Relaxed point defects in K3Fe2Co10As36 (P1)

Each is one defect in a periodic cell, named by the atoms that it adds and removes. Nearby atoms may have rearranged, and its site needn't be the most stable one. Unless it was free, the lattice is the bulk crystal's, which may come from another functional.

One interstitial H atom (As36Co10Fe2HK3, net moment 1.9 μB), relaxed in r2SCAN with the lattice free:
52
Lattice="0.0005 -0.0041 7.1971 5.8767 10.1643 -0.0054 -5.8754 10.1597 7.191" pbc="T T T"
H 0.075 1.969 0.708
Fe 0.021 3.347 1.172
As 2.051 4.558 1.456
As 3.881 10.308 2.383
As -0.884 3.9 3.311
As 2.955 7.436 3.313
Co 0.019 10.166 3.588
As 2.056 11.342 3.856
As -0.871 1.812 4.8
As 0.912 4.973 4.754
As -2.015 6.917 4.777
As 1.159 8.466 4.78
As 4.762 8.481 4.774
K 0.023 13.556 4.791
As -0.882 10.687 5.715
As 2.95 14.209 5.707
Co 0.018 6.777 5.984
Co -2.909 11.864 5.988
Co 2.949 11.864 5.986
As 0.934 2.903 6.211
As -3.813 7.942 6.254
As 2.957 9.506 6.254
K 0.016 20.22 7.144
As -1.117 5.071 7.186
As 2.054 6.634 7.191
As -0.882 8.608 7.19
As 0.91 11.719 7.176
As -2.013 13.691 7.18
As 1.158 15.245 7.175
As -2.934 10.823 8.12
As 3.804 12.384 8.127
As -0.882 17.451 8.111
Co -2.917 8.463 8.385
Co 2.952 8.469 8.383
Co 0.017 13.553 8.38
As -2.911 6.116 8.652
As 0.917 9.639 8.655
K 0.016 6.778 9.574
As -4.694 11.84 9.641
As -1.116 11.86 9.586
As 2.029 13.421 9.604
As -0.875 15.382 9.586
As 0.912 18.511 9.583
As -2.019 8.986 10.515
Co -2.923 5.078 10.784
Fe -5.855 10.161 10.79
Co -2.915 15.247 10.776
As 0.92 16.42 11.045
As -2.886 12.907 11.066
As -3.834 10.019 11.989
As -2.016 15.759 12.906
Co 0.016 16.928 13.173
